Relaxed crystal structures

PrNiO3 (P21/c), relaxed in HSE06:
{"group": "P2_1/n", "cell": {"a": 5.423, "b": 5.397, "c": 7.639, "beta": 89.71}, "sites": [["Pr", "4e", 0.9926, 0.0333, 0.2497], ["Ni", "2b", 0.5, 0, 0], ["Ni", "2c", 0.5, 0, 0.5], ["O", "4e", 0.0693, 0.4918, 0.2396], ["O", "4e", 0.7333, 0.2873, 0.0381], ["O", "4e", 0.7107, 0.2695, 0.4619]]}

Ba4Ni3O9 (C2), relaxed in r2SCAN+U:
{"group": "I2", "cell": {"a": 5.771, "b": 10.001, "c": 7.916, "beta": 89.9}, "sites": [["Ba", "2a", 0, 0.36, 0], ["Ba", "2b", 0, 0.3175, 0.5], ["Ba", "4c", -0.0019, 0.6719, 0.2543], ["Ni", "2a", 0, 0.0088, 0], ["Ni", "4c", 0.0013, 0.0067, 0.3396], ["O", "4c", 0.9873, 0.1536, 0.1978], ["O", "4c", 0.7904, 0.9272, 0.1984], ["O", "4c", 0.229, 0.941, 0.2002], ["O", "2b", 0, 0.8597, 0.5], ["O", "4c", 0.2211, 0.0802, 0.5005]]}

Pr4Ni3O10 (I4/mmm), relaxed in r2SCAN+U:
{"group": "I4/mmm", "cell": {"a": 3.819, "c": 27.764}, "sites": [["Pr", "4e", 0, 0, 0.4331], ["Pr", "4e", 0, 0, 0.3019], ["Ni", "2a", 0, 0, 0], ["Ni", "4e", 0, 0, 0.1399], ["O", "4c", 0, 0.5, 0], ["O", "4e", 0, 0, 0.0683], ["O", "8g", 0, 0.5, 0.1394], ["O", "4e", 0, 0, 0.2164]]}

Ba4Ni3O9 (P312), relaxed in r2SCAN+U:
{"group": "P312", "cell": {"a": 5.801, "c": 7.944}, "sites": [["Ba", "1c", "1/3", "2/3", 0], ["Ba", "1d", "1/3", "2/3", 0.5], ["Ba", "2i", "2/3", "1/3", 0.2613], ["Ni", "1a", 0, 0, 0], ["Ni", "2g", 0, 0, 0.3418], ["O", "6l", 0.1227, 0.289, 0.2018], ["O", "3k", 0.8542, 0.1458, 0.5]]}
